Relaxed surfaces of HgSiGa2P4 (I-42m)

Miller indices refer to the conventional cell with roughly a = 5.5 Å, c = 10.7 Å. A slab's termination, or an adsorbate's site, needn't be the most stable one. Unless it was free, the lattice is the bulk crystal's, which may come from another functional.

A (110) slab (6 Ga, 3 Hg, 12 P and 3 Si atoms), relaxed in r2SCAN with the first 8 atoms held:
24
Lattice="6.6594 0 0 -2.0433 6.3382 0 0 0 24.1076" pbc="T T F"
Hg 0 0 10.991
P 0.15 2.522 10.991
Si 2.308 3.169 10.991
P 2.262 5.422 10.991
P 3.41 2.366 12.784
Ga 3.33 0 12.951
Ga -1.022 3.169 12.951
P -0.941 5.535 13.117
P -0.2 2.308 6.923
P 2.358 5.82 6.923
Hg 1.992 3.399 7.405
Si 6.337 0.235 7.567
P -0.91 5.513 8.819
Ga 3.358 0.009 8.994
Ga 5.637 3.139 8.994
P 3.421 2.359 9.214
Si 6.657 0.002 14.947
P 0.007 2.265 14.889
P 2.462 5.637 14.889
Hg 2.431 3.08 15.086
Ga 3.104 0.324 16.457
Ga 5.26 3.285 16.457
P -1.075 5.633 16.848
P 3.373 2.394 17.414

A (102) slab (12 Ga, 6 Hg, 24 P and 6 Si atoms), relaxed in r2SCAN:
48
Lattice="5.5444 0 0 0 15.4555 0 0 0 23.9848" pbc="T T F"
P 1.616 7.668 6.744
P 1.13 3.872 6.851
P 1.405 11.276 7.13
P 1.22 15.088 7.108
Hg 2.446 1.842 7.45
Ga 2.418 5.624 7.569
Si 2.479 9.431 7.666
Ga 2.495 13.275 7.74
Hg 0.124 7.485 8.9
Ga 0.134 3.61 8.966
Si 0.105 15.23 9.026
P 4.357 1.627 9.115
P 4.129 9.488 9.118
Ga 0.041 11.351 9.093
P 4.373 13.352 9.061
P 4.152 5.468 9.162
P 1.592 3.651 10.896
Ga 2.881 1.636 11.001
Si 2.874 5.51 11.035
P 1.58 7.361 11.039
P 1.322 15.285 10.953
Ga 2.843 9.357 11.134
P 1.35 11.197 11.08
Hg 2.833 13.269 11.107
Hg 0.061 3.491 12.878
P 4.122 5.563 12.905
Ga 0.071 7.403 12.851
P 4.352 9.399 12.945
Si 0.102 11.25 12.95
P 4.094 1.474 13.032
Ga 0.108 15.124 12.984
P 4.365 13.109 13.089
P 1.38 11.292 14.822
P 1.601 3.408 14.924
Ga 2.814 5.409 14.892
P 1.356 7.271 14.867
P 1.585 15.133 14.87
Si 2.877 1.53 14.958
Ga 2.906 13.15 15.019
Hg 2.896 9.275 15.085
Ga 5.267 3.484 16.245
Si 5.251 7.329 16.319
Ga 5.19 11.136 16.416
Hg 5.218 14.918 16.535
P 3.992 1.672 16.877
P 4.177 5.484 16.854
P 3.902 12.888 17.133
P 4.388 9.092 17.241

A (101) slab (12 Ga, 6 Hg, 24 P and 6 Si atoms), relaxed in r2SCAN with the first 22 atoms held:
48
Lattice="6.6594 0 0 -2.0433 10.0824 0 0 0 28.9276" pbc="T T F"
P 0.046 1.633 11.287
P 2.354 6.674 11.287
Hg 4.351 1.057 11.999
Hg 0 6.098 11.999
P 3.249 3.215 12.712
P -1.102 8.256 12.712
Ga 1.022 2.581 13.231
Ga 3.33 7.622 13.231
P -0.15 4.513 13.96
P 2.158 9.554 13.96
Si 4.351 4.106 14.464
Si 0 9.147 14.464
P 0.941 0.964 14.967
P 3.249 6.005 14.967
Ga 5.373 0.589 15.696
Ga 1.022 5.63 15.696
P 4.397 2.689 16.216
P 0.046 7.731 16.216
Hg 2.043 2.113 16.928
Hg 4.351 7.155 16.928
P 0.941 4.272 17.641
P 3.249 9.313 17.641
P 1.403 7.076 7.633
P 5.495 2.46 7.678
Hg 6.288 0.214 7.759
Ga -0.514 6.629 8.704
P 2.126 3.641 8.839
Ga 3.532 1.812 8.853
P 4.509 8.324 9.081
Si 2.264 7.932 9.423
Si 0.059 3.044 9.517
P 1.22 9.91 10.019
P 5.523 4.879 10.068
Ga 3.239 4.57 10.721
Ga -1.011 9.625 10.789
Ga 1.028 8.706 18.111
Ga 5.424 3.572 18.224
P 1.876 0.488 18.913
P 4.113 5.498 18.863
Si 6.336 0.204 19.416
Si 1.972 4.972 19.507
P 0.846 6.965 19.802
P 5.398 2.134 20.106
Ga 3.061 2.093 20.151
Ga 5.216 7.016 20.156
P 1.914 3.724 21.242
Hg 2.381 8.129 21.216
P 4.616 8.979 21.294

A (103) slab (16 Ga, 8 Hg, 32 P and 8 Si atoms), relaxed in r2SCAN with the first 22 atoms held:
64
Lattice="10.2873 0 0 2.9882 10.6786 0 0 0 26.1908" pbc="T T F"
P 4.11 0.411 11.261
P 5.604 5.751 11.261
Hg 7.128 3.763 11.589
Hg 8.622 9.102 11.589
P 9.462 4.671 11.917
P 10.956 10.01 11.917
Ga 10.777 2.742 12.342
Ga 12.271 8.081 12.342
P 2.742 3.429 12.64
P 4.236 8.768 12.64
Si 4.139 1.72 13.095
Si 5.634 7.06 13.095
P 6.22 2.455 13.551
P 7.714 7.795 13.551
Ga 7.789 0.699 13.849
Ga 9.283 6.038 13.849
P 9.915 1.666 14.274
P 11.409 7.005 14.274
Hg 2.645 5.017 14.602
Hg 4.139 10.356 14.602
P 3.486 0.586 14.929
P 4.98 5.925 14.929
P 4.858 0.197 7.454
P 5.838 4.927 7.773
Si 2.728 0.041 7.891
P 10.09 4.448 8.07
P 11.461 10.052 8.077
Hg 1.255 2.283 8.27
Ga 7.836 3.86 8.402
Ga 9.284 9.262 8.38
P 4.092 3.78 8.682
Hg 2.593 8.206 8.873
P 5.085 8.814 8.858
Ga 6.353 6.743 9.255
Ga 4.94 1.685 9.358
P 8.643 7.383 9.566
P 7.219 2.088 9.722
Si 10.135 5.671 9.986
Si 8.64 0.413 10.064
P 0.409 1.206 10.544
P 1.91 6.477 10.508
Ga 3.542 4.733 10.777
Ga 4.947 10.146 10.883
Ga 7.856 9.345 15.312
Ga 6.2 3.983 15.393
P 8.47 4.661 15.679
P 10.097 10.02 15.676
Si 11.493 8.285 16.15
Si 9.766 2.873 16.183
P 1.588 3.615 16.509
P 3.341 8.934 16.582
Ga 3.359 2.11 16.817
Ga 4.92 7.152 16.939
Hg 8.906 6.465 17.341
P 7.045 8.279 17.338
P 5.227 3.403 17.458
Ga 0.524 0.183 17.849
Ga 2.198 5.449 17.764
Hg 6.758 0.78 17.893
P 9.152 1.827 18.097
P 11.086 7.286 18.13
Si 7.359 10.269 18.289
P 4.428 5.301 18.415
P 2.626 0.825 18.737

A (100) slab (8 Ga, 4 Hg, 16 P and 4 Si atoms), relaxed in r2SCAN:
32
Lattice="5.5444 0 0 0 10.7661 0 0 0 24.9936" pbc="T T F"
Hg 2.772 5.383 6.56
P 0.85 0.782 7.18
P 4.694 9.984 7.18
Si 2.772 0 8.354
Ga 0.197 2.301 8.848
Ga 5.348 8.465 8.848
P 3.811 1.451 9.712
P 1.347 4.136 9.7
P 4.197 6.63 9.7
P 1.733 9.315 9.712
Si 0 5.383 11.036
Hg 0 0 11.076
Ga 2.647 2.847 11.177
Ga 2.897 7.919 11.177
P 4.262 4.047 12.38
P 1.282 6.719 12.38
P 1.49 1.336 12.613
P 4.054 9.43 12.613
Ga 5.419 2.536 13.816
Ga 0.125 8.23 13.816
Hg 2.772 5.383 13.918
Si 2.772 0 13.958
P 4.119 1.247 15.294
P 1.039 3.932 15.282
P 4.505 6.834 15.282
P 1.425 9.519 15.294
Ga 2.969 3.082 16.146
Ga 2.575 7.684 16.146
Si 0 5.383 16.64
P 3.623 4.601 17.814
P 1.922 6.165 17.814
Hg 0 0 18.433
